Relaxed structures from a DFT study of interstitial H in amorphous Ga-Zn oxide (Ga:Zn = 1:5)

They can include metastable forms and reference structures, such as a clean host or a free molecule. Learned potentials proposed many of the starting structures, and made any amorphous part.

A periodic cell (Ga12HO78Zn60, charge +1), relaxed in r2SCAN:
151
Lattice="12.244 0 0 0 12.244 0 0 0 12.244" pbc="T T T"
O 2.777 9.757 0.043
O 7.557 10.233 0.027
Ga 0.965 3.565 0.231
Ga 3.849 8.278 0.34
O 10.238 9.947 0.267
O 4.97 12.115 0.277
Zn 7.635 2.337 0.365
O 0.118 0.338 0.714
O 0.887 5.335 0.671
Ga 8.746 8.985 0.72
Zn 5.833 10.482 0.791
O 9.487 2.382 0.957
Zn 5.864 4.386 1.155
Zn 2.746 5.794 1.152
Zn 11.488 6.243 1.318
O 9.723 5.522 1.504
Zn 11.222 11.217 1.511
O 5.233 8.817 1.595
O 0.302 9.798 1.736
O 3.122 1.419 1.786
O 0.511 2.793 1.81
O 4.095 4.673 1.819
O 6.314 2.475 1.949
O 2.732 7.668 1.912
Zn 2.22 9.811 1.904
Zn 5.143 0.808 2.037
Ga 1.242 1.103 1.97
O 9.461 11.939 2.029
Ga 9.507 1.502 2.54
O 6.501 5.945 2.478
O 8.284 9.015 2.564
Zn 6.634 7.86 2.682
Zn 3.459 3.072 2.812
O 6.026 11.413 2.809
Zn 8.433 5.595 2.867
Zn 7.994 11.034 2.99
O 12.151 6.855 3.051
Zn 12.01 8.842 3.253
Zn 4.908 9.8 3.338
Zn 4.925 5.39 3.509
Zn 1.895 7.095 3.549
O 3.134 10.452 3.485
O 1.039 0.294 3.576
Zn 0.084 3.54 3.56
O 10.811 2.095 3.692
O 8.132 1.512 3.781
Ga 6.783 2.828 3.871
O 1.991 3.733 3.942
O 5.016 3.495 4.141
O 7.964 4.24 4.294
Zn 2.725 0.024 4.407
Zn 10.812 6.417 4.396
O 8.859 6.758 4.439
O 4.416 0.909 4.527
O 5.992 8.598 4.478
Zn 9.055 8.691 4.467
O 3.461 6.215 4.589
Zn 11.886 0.844 4.747
O 10.873 9.185 4.712
Zn 9.661 3.354 4.798
O 11.191 4.541 4.78
O 1.216 8.468 4.783
Zn 5.972 11.998 4.812
O 7.831 11.256 4.941
Zn 2.53 9.754 5.226
Ga 2.62 4.713 5.313
Zn 8.882 0.604 5.443
Zn 4.797 7.473 5.587
Zn 7.671 5.684 5.657
Ga 4.69 2.236 5.828
O 6.549 2.271 5.866
Zn 6.936 9.697 5.951
O 10.65 12.227 5.972
Ga 12.146 8.558 6.081
O 2.184 11.447 6.21
O 0.442 1.805 6.284
O 11.282 6.914 6.346
O 9.329 2.385 6.442
O 3.728 8.82 6.397
O 3.637 3.641 6.492
O 5.882 6.14 6.534
O 8.699 9.089 6.545
O 5.566 10.966 6.497
Zn 11.639 4.93 6.644
O 1.37 4.906 6.686
Zn 10.01 10.622 6.82
Zn 0.46 11.928 7.043
Zn 1.717 2.876 7.142
O 11.885 10.019 7.206
Ga 7.694 2.46 7.322
Zn 9.666 7.476 7.268
Zn 3.769 11.335 7.312
O 4.478 1.086 7.428
Zn 11.034 1.943 7.41
O 8.483 5.989 7.435
Zn 4.609 5.115 7.6
O 1.151 7.996 7.901
Zn 6.154 12.208 7.865
O 7.829 0.78 8.025
Ga 2.945 8.486 7.991
O 10.955 3.901 8.133
Zn 1.588 6.118 8.171
Zn 6.853 6.793 8.209
O 3.539 6.754 8.435
O 11.975 0.591 8.65
O 7.51 3.601 8.707
Zn 9.139 4.646 8.714
O 9.575 10.983 8.805
O 2.177 2.554 8.944
Zn 11.986 8.963 8.905
Zn 8.587 9.423 8.923
Zn 4.129 2.174 8.958
O 6.914 8.609 9.023
O 3.37 10.031 8.962
O 10.2 8.145 9.07
O 4.452 4.187 9.26
Zn 8.72 0.397 9.645
O 5.846 11.469 9.62
Zn 5.302 9.678 9.697
O 1.078 5.307 9.836
Zn 11.232 11.432 9.837
Zn 0.89 1.512 9.895
Zn 11.601 4.317 9.938
O 6.277 6.094 9.945
Zn 2.664 4.114 10.095
Zn 6.258 4.097 10.145
Zn 4.41 6.591 10.201
O 0.332 10.087 10.382
O 9.882 5.194 10.471
Zn 2.288 10.56 10.605
O 4.905 1.918 10.694
Zn 10.155 7.143 10.706
Zn 6.92 7.695 10.92
O 10.154 0.31 10.991
Ga 5.87 0.398 10.999
O 1.999 0.286 11.075
O 12.119 2.832 11.121
O 5.096 8.387 11.12
Zn 1.157 6.574 11.312
O 7.606 0.845 11.367
O 3.1 6.727 11.632
H 1.309 0.148 11.786
O 2.639 3.315 11.835
O 11.74 7.382 11.841
O 8.53 7.466 11.906
Zn 3.439 1.526 11.986
O 7.116 4.148 11.961
Zn 8.807 5.149 12.126
Zn 12.049 9.269 12.097
Zn 10.955 1.632 12.157
Zn 8.876 11.674 12.205

A periodic cell (Ga12HO78Zn60, charge +1), relaxed in HSE06:
151
Lattice="12.244 0 0 0 12.244 0 0 0 12.244" pbc="T T T"
O 2.783 9.752 0.04
O 7.558 10.247 0.043
Ga 0.962 3.561 0.228
Ga 3.845 8.277 0.336
O 10.234 9.95 0.285
O 4.973 12.116 0.286
Zn 7.628 2.337 0.365
O 0.117 0.353 0.72
O 0.891 5.328 0.663
Ga 8.74 8.996 0.722
Zn 5.833 10.482 0.799
O 9.48 2.376 0.956
Zn 2.756 5.789 1.134
Zn 5.877 4.38 1.171
Zn 11.491 6.235 1.31
O 9.722 5.515 1.501
Zn 11.226 11.225 1.509
O 5.219 8.821 1.597
O 0.303 9.804 1.731
O 3.118 1.419 1.789
O 0.519 2.802 1.811
O 4.096 4.666 1.815
O 2.734 7.657 1.907
Zn 2.22 9.806 1.897
Zn 5.143 0.806 2.041
Ga 1.241 1.114 1.973
O 6.319 2.475 1.96
O 9.46 11.948 2.035
Ga 9.505 1.506 2.54
O 6.5 5.949 2.483
O 8.273 9.014 2.561
Zn 6.616 7.867 2.686
Zn 3.454 3.075 2.814
O 6.022 11.414 2.82
Zn 8.43 5.598 2.868
O 12.154 6.841 3.046
Zn 7.99 11.034 2.991
Zn 12.017 8.819 3.228
Zn 4.901 9.805 3.337
Zn 4.918 5.379 3.503
Zn 1.903 7.098 3.549
O 3.124 10.443 3.492
O 1.04 0.31 3.574
Zn 0.086 3.549 3.559
O 10.807 2.1 3.685
O 8.137 1.523 3.783
Ga 6.786 2.833 3.879
O 1.992 3.74 3.949
O 5.021 3.491 4.143
O 7.964 4.241 4.298
Zn 2.721 0.014 4.405
Zn 10.818 6.413 4.399
O 8.866 6.755 4.434
O 4.411 0.912 4.533
O 5.984 8.601 4.484
Zn 9.048 8.686 4.462
O 3.464 6.21 4.593
Zn 11.888 0.864 4.744
O 10.868 9.169 4.676
Zn 9.66 3.351 4.8
O 11.189 4.539 4.784
O 1.21 8.464 4.78
Zn 5.979 12.011 4.819
O 7.837 11.26 4.939
Zn 2.517 9.751 5.232
Ga 2.63 4.711 5.315
Zn 8.898 0.604 5.433
Zn 4.789 7.479 5.597
Zn 7.674 5.693 5.657
Ga 4.694 2.232 5.829
O 6.55 2.272 5.868
Zn 6.935 9.71 5.945
Ga 12.114 8.571 6.041
O 10.662 12.214 5.961
O 2.177 11.445 6.212
O 0.445 1.808 6.288
O 11.29 6.923 6.345
O 9.332 2.377 6.443
O 3.718 8.826 6.406
O 3.643 3.637 6.486
O 5.883 6.147 6.538
O 8.699 9.089 6.535
O 5.571 10.976 6.5
Zn 11.656 4.936 6.636
O 1.385 4.91 6.687
Zn 10.004 10.628 6.833
Zn 0.445 11.924 7.037
Zn 1.723 2.881 7.142
O 11.878 10 7.191
Ga 7.699 2.452 7.319
Zn 9.672 7.478 7.265
Zn 3.769 11.333 7.301
O 4.481 1.088 7.428
Zn 11.043 1.949 7.409
O 8.488 5.995 7.433
Zn 4.612 5.112 7.603
O 1.167 7.995 7.94
Zn 6.148 12.213 7.879
O 7.823 0.785 8.03
Ga 2.945 8.49 8
O 10.963 3.907 8.126
Zn 1.606 6.122 8.176
Zn 6.858 6.797 8.207
O 3.554 6.76 8.431
O 11.977 0.59 8.652
O 7.522 3.6 8.694
Zn 9.148 4.647 8.703
O 9.565 10.985 8.806
O 2.178 2.548 8.94
Zn 11.988 8.956 8.894
Zn 8.602 9.409 8.932
Zn 4.127 2.174 8.957
O 6.918 8.609 9.024
O 3.375 10.031 8.967
O 10.2 8.14 9.072
O 4.459 4.183 9.264
O 5.862 11.464 9.632
Zn 8.7 0.39 9.654
Zn 5.306 9.677 9.694
O 1.086 5.3 9.832
Zn 11.22 11.44 9.835
Zn 0.894 1.51 9.894
Zn 11.606 4.317 9.931
O 6.279 6.097 9.94
Zn 2.667 4.099 10.099
Zn 6.274 4.108 10.132
Zn 4.417 6.608 10.196
O 0.315 10.087 10.378
O 9.887 5.194 10.466
Zn 2.27 10.556 10.607
O 4.888 1.893 10.692
Zn 10.15 7.142 10.716
Zn 6.921 7.692 10.914
O 10.144 0.31 10.995
Ga 5.864 0.391 11.006
O 1.98 0.281 11.083
O 12.117 2.834 11.121
O 5.098 8.387 11.126
Zn 1.159 6.559 11.31
O 7.594 0.845 11.371
O 3.106 6.729 11.629
H 1.294 0.155 11.794
O 2.629 3.305 11.838
O 11.746 7.379 11.836
O 8.531 7.488 11.905
Zn 3.43 1.515 11.987
O 7.116 4.146 11.961
Zn 8.825 5.118 12.123
Zn 12.032 9.268 12.094
Zn 10.951 1.633 12.151
Zn 8.874 11.687 12.223

A periodic cell (Ga12HO78Zn60, charge +1), relaxed in r2SCAN:
151
Lattice="12.244 0 0 0 12.244 0 0 0 12.244" pbc="T T T"
H 1.424 0.004 0.019
Zn 10.843 1.936 0.092
O 2.677 9.735 0.062
Ga 0.978 3.51 0.198
O 10.201 9.748 0.243
O 5.062 12.136 0.248
Zn 7.674 2.332 0.358
Ga 3.734 8.276 0.411
O 0.866 5.25 0.714
Ga 8.676 8.889 0.671
Zn 5.837 10.453 0.755
O 1.06 12.048 0.967
Zn 2.766 5.678 1.104
O 9.39 2.42 1.196
Zn 5.923 4.364 1.169
Zn 11.487 6.238 1.338
Zn 11.177 11.258 1.291
O 9.707 5.558 1.514
O 5.15 8.866 1.604
O 0.363 2.556 1.653
O 3.315 1.515 1.795
O 4.163 4.648 1.795
O 0.187 9.781 1.787
Zn 2.042 10.396 1.767
O 2.836 7.457 1.919
Zn 5.234 0.819 2.033
O 6.392 2.465 1.984
Ga 1.505 1.164 2.098
O 9.609 11.845 2.318
O 6.512 5.926 2.502
O 8.134 8.95 2.467
Zn 6.467 7.832 2.647
Ga 9.44 1.384 2.702
O 6.04 11.396 2.801
Zn 3.562 3.112 2.855
Zn 8.441 5.563 2.892
Zn 8.012 10.997 2.966
O 12.114 6.891 3.063
Zn 11.952 8.886 3.328
Zn 4.802 9.835 3.32
Zn 0.04 3.472 3.468
Zn 4.884 5.436 3.493
Zn 1.854 7.16 3.488
O 3.048 10.568 3.46
O 10.784 2.116 3.736
O 1.166 0.579 3.757
O 1.942 3.76 3.826
Ga 6.795 2.837 3.915
O 8.052 1.428 3.963
Zn 8.999 8.558 4.139
O 5.036 3.527 4.153
O 8 4.223 4.306
Zn 10.831 6.412 4.438
O 8.853 6.704 4.503
O 5.918 8.61 4.461
Zn 2.788 0.091 4.588
O 4.513 0.919 4.589
O 3.417 6.212 4.591
O 10.693 9.118 4.716
Zn 11.872 0.924 4.821
O 11.233 4.536 4.768
O 1.133 8.477 4.811
Zn 6.025 11.922 4.773
Zn 9.687 3.365 4.854
O 7.883 11.108 4.944
Zn 2.442 9.804 5.168
Ga 2.537 4.711 5.254
Zn 4.728 7.488 5.573
Zn 8.826 0.526 5.654
Zn 7.623 5.637 5.688
Ga 4.705 2.282 5.859
Zn 6.952 9.622 5.95
O 10.666 12.152 5.947
O 6.52 2.561 5.988
Zn 10.088 10.346 6.137
Ga 0.069 8.407 6.307
O 2.092 11.438 6.273
O 0.386 1.8 6.424
O 3.557 3.636 6.442
O 11.264 6.882 6.397
O 3.618 8.833 6.356
O 5.519 10.906 6.443
O 9.389 2.421 6.511
O 5.849 6.175 6.533
O 1.348 4.937 6.674
Zn 11.624 4.893 6.65
O 8.656 9.152 6.822
Zn 0.291 11.906 7.105
Zn 1.719 2.889 7.165
O 11.793 9.963 7.199
Ga 7.737 2.488 7.344
Zn 9.626 7.456 7.284
Zn 3.721 11.269 7.289
O 4.442 1.086 7.429
O 8.431 5.955 7.479
O 7.847 0.635 7.639
Zn 11.037 2.025 7.573
Zn 4.579 5.12 7.564
Zn 6.056 12.222 7.747
O 1.146 8.02 7.938
Ga 2.967 8.51 8.011
O 10.946 3.955 8.184
Zn 1.605 6.111 8.186
Zn 6.815 6.854 8.21
O 3.529 6.775 8.431
O 11.853 0.589 8.775
Zn 9.11 4.653 8.788
O 7.625 3.394 8.894
Zn 8.646 9.494 8.871
Zn 4.092 2.146 8.984
O 2.151 2.556 8.969
O 6.906 8.648 9.044
Zn 11.915 9.075 8.977
O 3.435 10.049 8.97
O 10.194 8.163 9.081
O 4.445 4.153 9.193
Zn 8.27 0.269 9.442
O 6.088 11.544 9.585
Zn 5.36 9.758 9.722
O 9.389 11.023 9.74
O 1.088 5.301 9.841
O 6.232 6.08 9.925
Zn 0.947 1.42 9.954
Zn 11.602 4.354 9.976
Zn 2.679 4.122 10.085
Zn 6.225 4.064 10.145
Zn 11.263 11.574 10.147
Zn 4.397 6.656 10.214
O 0.344 10.097 10.446
O 9.886 5.209 10.51
Zn 2.304 10.652 10.634
O 5.021 1.981 10.679
Zn 10.148 7.165 10.712
Zn 6.854 7.724 10.889
O 2.16 0.324 10.997
Ga 5.964 0.457 11.009
O 12.071 2.82 11.123
O 5.033 8.445 11.146
O 7.771 0.862 11.275
Zn 1.155 6.54 11.341
O 3.072 6.712 11.613
O 2.666 3.321 11.835
O 11.743 7.323 11.849
Zn 8.988 11.397 11.779
O 10.739 0.101 11.88
Zn 3.47 1.508 11.918
O 8.449 7.369 11.87
O 7.131 4.129 11.953
Zn 8.744 5.245 12.137
Zn 12.087 9.197 12.152
O 7.528 10.169 12.198

A periodic cell (Ga12HO78Zn60, charge +1), relaxed in HSE06:
151
Lattice="12.244 0 0 0 12.244 0 0 0 12.244" pbc="T T T"
H 1.422 0.006 0.028
Zn 10.841 1.928 0.086
O 2.672 9.728 0.064
Ga 0.971 3.51 0.201
O 10.192 9.746 0.249
O 5.066 12.132 0.252
Zn 7.675 2.338 0.356
Ga 3.727 8.274 0.412
O 0.868 5.247 0.713
Ga 8.667 8.895 0.668
Zn 5.835 10.449 0.756
O 1.064 12.055 0.972
Zn 2.779 5.674 1.09
O 9.39 2.409 1.191
Zn 5.933 4.357 1.187
Zn 11.485 6.237 1.334
Zn 11.157 11.252 1.301
O 9.704 5.555 1.513
O 5.141 8.866 1.603
O 0.372 2.561 1.657
O 3.312 1.513 1.799
O 4.163 4.635 1.793
O 0.176 9.79 1.787
Zn 2.032 10.401 1.762
O 2.843 7.446 1.916
Zn 5.233 0.819 2.028
O 6.397 2.464 1.993
Ga 1.505 1.169 2.099
O 9.595 11.855 2.32
O 6.508 5.932 2.509
O 8.129 8.95 2.46
Ga 9.436 1.39 2.701
Zn 6.457 7.839 2.65
O 6.033 11.398 2.81
Zn 3.562 3.109 2.86
Zn 8.436 5.559 2.894
Zn 8.003 11.001 2.973
O 12.118 6.886 3.061
Zn 11.965 8.874 3.324
Zn 4.799 9.837 3.313
Zn 0.044 3.473 3.473
Zn 4.878 5.421 3.487
Zn 1.861 7.151 3.484
O 3.041 10.561 3.463
O 10.781 2.118 3.731
O 1.165 0.593 3.755
O 1.946 3.761 3.836
Ga 6.797 2.838 3.923
O 8.058 1.438 3.965
Zn 9.001 8.541 4.119
O 5.041 3.522 4.157
O 7.996 4.222 4.314
Zn 10.843 6.408 4.444
O 8.863 6.697 4.496
O 5.915 8.612 4.464
Zn 2.78 0.083 4.583
O 4.503 0.923 4.598
O 3.422 6.203 4.595
O 10.688 9.105 4.694
Zn 11.869 0.933 4.82
O 11.23 4.532 4.772
O 1.137 8.47 4.81
Zn 6.021 11.933 4.776
Zn 9.685 3.357 4.854
O 7.882 11.118 4.946
Zn 2.438 9.802 5.172
Ga 2.549 4.705 5.258
Zn 4.727 7.49 5.577
Zn 8.834 0.528 5.657
Zn 7.628 5.646 5.69
Ga 4.706 2.277 5.862
O 10.672 12.144 5.943
O 6.519 2.548 5.989
Zn 6.951 9.642 5.952
Zn 10.105 10.332 6.112
Ga 0.084 8.396 6.306
O 2.092 11.435 6.272
O 0.389 1.797 6.428
O 3.564 3.634 6.441
O 11.277 6.883 6.398
O 3.617 8.835 6.358
O 5.519 10.919 6.448
O 9.388 2.418 6.515
O 5.851 6.18 6.539
Zn 11.639 4.891 6.645
O 1.362 4.935 6.676
O 8.659 9.155 6.816
Zn 0.284 11.904 7.104
Zn 1.723 2.89 7.166
O 11.801 9.948 7.184
Ga 7.738 2.487 7.34
Zn 9.636 7.464 7.278
Zn 3.718 11.274 7.287
O 4.442 1.091 7.433
O 8.44 5.966 7.475
O 7.841 0.645 7.648
Zn 11.041 2.023 7.573
Zn 4.583 5.119 7.571
Zn 6.053 12.232 7.751
O 1.155 8.019 7.934
Ga 2.969 8.514 8.007
O 10.954 3.953 8.18
Zn 1.617 6.113 8.188
Zn 6.824 6.857 8.211
O 3.531 6.784 8.43
O 11.857 0.585 8.782
Zn 9.12 4.655 8.776
O 7.625 3.409 8.875
Zn 8.658 9.489 8.863
Zn 4.093 2.154 8.986
O 2.152 2.557 8.969
O 6.911 8.652 9.043
Zn 11.921 9.069 8.964
O 3.436 10.046 8.966
O 10.2 8.162 9.078
O 4.447 4.159 9.204
Zn 8.246 0.255 9.448
O 6.088 11.551 9.589
Zn 5.363 9.758 9.713
O 9.381 11.025 9.742
O 1.09 5.302 9.837
O 6.229 6.091 9.921
Zn 0.952 1.423 9.954
Zn 11.602 4.354 9.972
Zn 2.676 4.113 10.092
Zn 6.239 4.083 10.139
Zn 11.254 11.571 10.15
Zn 4.398 6.678 10.21
O 0.334 10.092 10.439
O 9.888 5.216 10.502
Zn 2.29 10.649 10.64
O 5.004 1.964 10.682
Zn 10.149 7.169 10.714
Zn 6.853 7.73 10.881
O 2.146 0.32 11.006
Ga 5.955 0.454 11.014
O 12.067 2.827 11.13
O 5.031 8.452 11.148
O 7.756 0.864 11.277
Zn 1.155 6.525 11.346
O 3.077 6.714 11.612
O 2.653 3.317 11.84
O 11.748 7.325 11.847
Zn 8.986 11.396 11.775
O 10.739 0.095 11.884
Zn 3.46 1.506 11.918
O 8.448 7.38 11.868
O 7.13 4.134 11.955
Zn 8.748 5.252 12.13
Zn 12.074 9.198 12.151
O 7.526 10.172 12.204

A periodic cell (Ga12HO78Zn60, charge +1), relaxed in r2SCAN:
151
Lattice="12.244 0 0 0 12.244 0 0 0 12.244" pbc="T T T"
H 1.451 0.007 0.002
O 2.632 9.705 0.049
Zn 10.863 1.94 0.084
O 7.589 10.254 0.08
Ga 0.987 3.509 0.185
O 10.244 9.735 0.22
O 5.072 12.076 0.194
Zn 7.702 2.348 0.351
Ga 3.722 8.267 0.414
Zn 5.717 10.246 0.391
O 0.886 5.257 0.674
Ga 8.71 8.906 0.681
O 1.088 12.053 0.947
Zn 2.786 5.647 1.073
O 9.415 2.424 1.192
Zn 5.95 4.37 1.167
Zn 11.511 6.256 1.314
Zn 11.18 11.25 1.282
O 9.721 5.597 1.497
O 0.386 2.557 1.641
O 5.125 8.853 1.631
O 3.351 1.503 1.767
O 4.184 4.639 1.78
O 0.2 9.799 1.793
Zn 2.056 10.409 1.767
O 2.787 7.425 1.866
Zn 5.283 0.763 1.959
O 6.403 2.457 1.96
Ga 1.537 1.167 2.081
O 9.613 11.84 2.302
O 6.525 5.944 2.487
O 8.178 8.93 2.483
Ga 9.454 1.375 2.692
Zn 6.484 7.857 2.651
Zn 3.61 3.087 2.846
Zn 8.455 5.595 2.88
Zn 7.982 10.984 2.894
O 6.052 11.447 2.861
O 12.122 6.891 3.051
Zn 11.967 8.883 3.317
Zn 4.844 9.907 3.271
O 3.059 10.583 3.449
Zn 0.066 3.461 3.463
Zn 4.899 5.447 3.475
Zn 1.865 7.159 3.474
O 1.184 0.594 3.741
O 10.801 2.112 3.72
O 1.973 3.75 3.807
Ga 6.809 2.846 3.894
O 8.069 1.444 3.959
O 5.059 3.544 4.142
Zn 9.021 8.584 4.178
O 8.013 4.236 4.281
Zn 10.841 6.404 4.424
O 8.87 6.717 4.506
O 5.932 8.636 4.454
Zn 2.801 0.102 4.582
O 4.51 0.943 4.618
O 3.433 6.223 4.573
O 11.252 4.531 4.75
O 10.745 9.106 4.749
Zn 11.889 0.924 4.807
Zn 9.696 3.368 4.823
O 1.158 8.474 4.798
Zn 6.059 11.959 4.776
O 7.943 11.092 4.916
Zn 2.463 9.805 5.148
Ga 2.551 4.719 5.229
Zn 8.841 0.533 5.634
Zn 4.748 7.51 5.554
Zn 7.635 5.641 5.676
Ga 4.725 2.3 5.865
Zn 6.969 9.639 5.92
O 10.682 12.168 5.941
O 6.54 2.586 5.981
Zn 10.079 10.371 6.134
Ga 0.036 8.435 6.258
O 2.107 11.44 6.265
O 0.402 1.802 6.412
O 3.577 3.662 6.437
O 11.277 6.876 6.389
O 3.649 8.861 6.351
O 5.556 10.941 6.441
O 9.412 2.446 6.495
O 5.859 6.185 6.523
O 1.355 4.931 6.647
Zn 11.626 4.886 6.635
O 8.666 9.15 6.812
Zn 1.731 2.897 7.14
Zn 0.304 11.907 7.095
O 11.793 9.98 7.191
Zn 3.749 11.262 7.25
Ga 7.764 2.508 7.328
Zn 9.64 7.454 7.276
O 4.466 1.126 7.444
Zn 4.57 5.12 7.521
O 8.433 5.962 7.474
O 7.877 0.654 7.619
Zn 11.049 2.029 7.559
Zn 6.075 0.026 7.737
O 1.147 8.035 7.905
Ga 2.965 8.513 7.988
Zn 1.583 6.129 8.143
O 10.96 3.962 8.182
Zn 6.818 6.864 8.198
O 3.523 6.772 8.391
O 11.859 0.592 8.765
Zn 9.126 4.67 8.783
O 2.165 2.551 8.944
O 7.629 3.418 8.877
Zn 8.657 9.491 8.861
Zn 4.104 2.169 9.002
O 6.902 8.655 9.025
Zn 11.931 9.077 8.957
O 3.448 10.049 8.95
O 10.206 8.17 9.068
O 4.432 4.238 9.23
Zn 8.282 0.261 9.423
Zn 5.36 9.777 9.62
O 6.131 11.569 9.565
O 9.394 11.018 9.743
O 1.092 5.327 9.816
Zn 0.957 1.41 9.935
O 6.241 6.108 9.941
Zn 11.604 4.375 9.976
Zn 2.626 4.103 10.064
Zn 4.366 6.401 10.145
Zn 11.269 11.566 10.134
Zn 6.253 4.05 10.15
O 0.364 10.106 10.422
O 9.896 5.24 10.502
Zn 2.319 10.654 10.619
O 5.056 2.013 10.679
Zn 10.163 7.201 10.717
Zn 6.818 7.752 10.888
O 2.19 0.332 10.971
Ga 5.993 0.472 10.998
O 12.086 2.827 11.104
O 7.794 0.895 11.252
Zn 1.198 6.558 11.323
O 5.134 8.707 11.267
O 3.147 6.734 11.566
O 2.678 3.325 11.82
O 11.783 7.337 11.829
O 8.442 7.409 11.848
Zn 9.008 11.436 11.79
O 10.766 0.107 11.87
Zn 3.49 1.511 11.907
O 7.155 4.147 11.945
Zn 8.749 5.29 12.125
Zn 12.141 9.21 12.145

A periodic cell (Ga12HO78Zn60, charge +1), relaxed in HSE06:
151
Lattice="12.244 0 0 0 12.244 0 0 0 12.244" pbc="T T T"
H 1.427 0.018 0.011
Zn 10.831 1.927 0.045
O 2.657 9.72 0.068
Ga 0.968 3.515 0.184
O 10.212 9.747 0.244
O 5.093 12.019 0.217
Zn 7.685 2.34 0.341
Zn 5.735 10.218 0.403
Ga 3.683 8.255 0.452
O 0.872 5.255 0.686
Ga 8.699 8.878 0.67
O 1.068 12.07 0.953
Zn 2.785 5.631 1.074
O 9.404 2.42 1.171
Zn 5.95 4.353 1.171
Zn 11.499 6.251 1.322
Zn 11.158 11.261 1.291
O 9.719 5.567 1.507
O 5.123 8.838 1.605
O 0.402 2.575 1.652
O 3.343 1.493 1.766
O 4.18 4.617 1.782
O 0.185 9.809 1.783
Zn 2.035 10.433 1.765
O 2.806 7.4 1.906
Zn 5.277 0.748 1.951
O 6.4 2.446 1.967
Ga 1.529 1.177 2.082
O 9.59 11.86 2.296
O 6.518 5.939 2.49
O 8.146 8.953 2.454
Ga 9.453 1.395 2.681
Zn 6.471 7.848 2.653
Zn 3.61 3.074 2.856
Zn 8.443 5.571 2.881
O 6.051 11.443 2.878
Zn 7.988 11.013 2.953
O 12.122 6.893 3.054
Zn 11.979 8.88 3.311
Zn 4.845 9.901 3.254
O 3.06 10.574 3.447
Zn 0.073 3.477 3.465
Zn 4.889 5.423 3.466
Zn 1.861 7.142 3.497
O 1.175 0.591 3.731
O 10.799 2.123 3.71
O 1.983 3.745 3.83
Ga 6.809 2.837 3.902
O 8.084 1.457 3.953
Zn 9.014 8.56 4.123
O 5.066 3.532 4.151
O 8.004 4.229 4.298
Zn 10.845 6.41 4.431
O 5.933 8.635 4.449
O 8.87 6.709 4.485
Zn 2.783 0.092 4.576
O 4.486 0.947 4.63
O 3.44 6.208 4.583
O 10.715 9.105 4.699
Zn 11.891 0.948 4.806
Zn 9.697 3.364 4.825
O 11.249 4.535 4.753
O 1.154 8.484 4.797
Zn 6.031 11.965 4.791
O 7.93 11.123 4.947
Ga 2.576 4.705 5.246
Zn 2.472 9.805 5.151
Zn 8.854 0.548 5.645
Zn 4.752 7.502 5.551
Zn 7.64 5.652 5.677
Ga 4.722 2.294 5.874
Zn 6.963 9.659 5.928
O 10.696 12.164 5.934
O 6.538 2.539 5.982
Zn 10.098 10.357 6.091
Ga 0.071 8.42 6.273
O 3.644 8.84 6.34
O 2.099 11.434 6.263
O 0.413 1.818 6.41
O 3.592 3.659 6.449
O 11.291 6.886 6.383
O 9.408 2.442 6.5
O 5.863 6.192 6.533
O 5.538 10.941 6.451
Zn 11.661 4.895 6.624
O 1.385 4.948 6.66
O 8.671 9.155 6.796
Zn 0.291 11.902 7.088
Zn 1.742 2.905 7.163
O 11.795 9.96 7.174
Ga 7.761 2.508 7.331
Zn 9.652 7.468 7.261
Zn 3.73 11.32 7.274
O 4.458 1.109 7.451
O 8.451 5.975 7.465
O 7.874 0.669 7.644
Zn 11.061 2.032 7.551
Zn 4.594 5.139 7.573
Zn 6.083 0.021 7.735
O 1.164 8.037 7.905
Ga 2.973 8.533 7.979
O 10.98 3.964 8.165
Zn 1.625 6.136 8.167
Zn 6.84 6.874 8.192
O 3.545 6.81 8.436
O 11.876 0.595 8.763
Zn 9.152 4.669 8.76
Zn 8.68 9.502 8.833
O 7.64 3.441 8.861
Zn 11.934 9.076 8.948
O 3.445 10.061 8.946
Zn 4.118 2.17 9.005
O 2.176 2.577 8.965
O 6.921 8.674 9.009
O 10.213 8.166 9.064
O 4.481 4.176 9.213
Zn 8.257 0.259 9.445
Zn 5.369 9.778 9.614
O 6.121 11.567 9.566
O 9.401 11.03 9.721
O 1.113 5.324 9.823
Zn 0.969 1.431 9.932
O 6.239 6.151 9.927
Zn 11.628 4.367 9.956
Zn 2.697 4.137 10.08
Zn 6.275 4.139 10.129
Zn 11.27 11.579 10.13
Zn 4.421 6.726 10.209
O 0.351 10.099 10.422
O 9.914 5.223 10.49
Zn 2.302 10.655 10.636
O 5.001 1.948 10.712
Zn 10.173 7.177 10.702
Zn 6.891 7.798 10.862
O 2.159 0.329 10.99
Ga 5.964 0.442 11.012
O 12.075 2.829 11.11
O 5.079 8.586 11.187
O 7.765 0.857 11.275
Zn 1.177 6.539 11.337
O 3.112 6.736 11.604
O 2.658 3.349 11.832
O 11.771 7.342 11.836
Zn 8.994 11.375 11.755
O 10.744 0.093 11.864
Zn 3.451 1.531 11.909
O 7.15 4.144 11.94
O 8.472 7.372 11.854
Zn 8.768 5.265 12.119
Zn 12.1 9.215 12.143
O 7.555 10.113 12.145
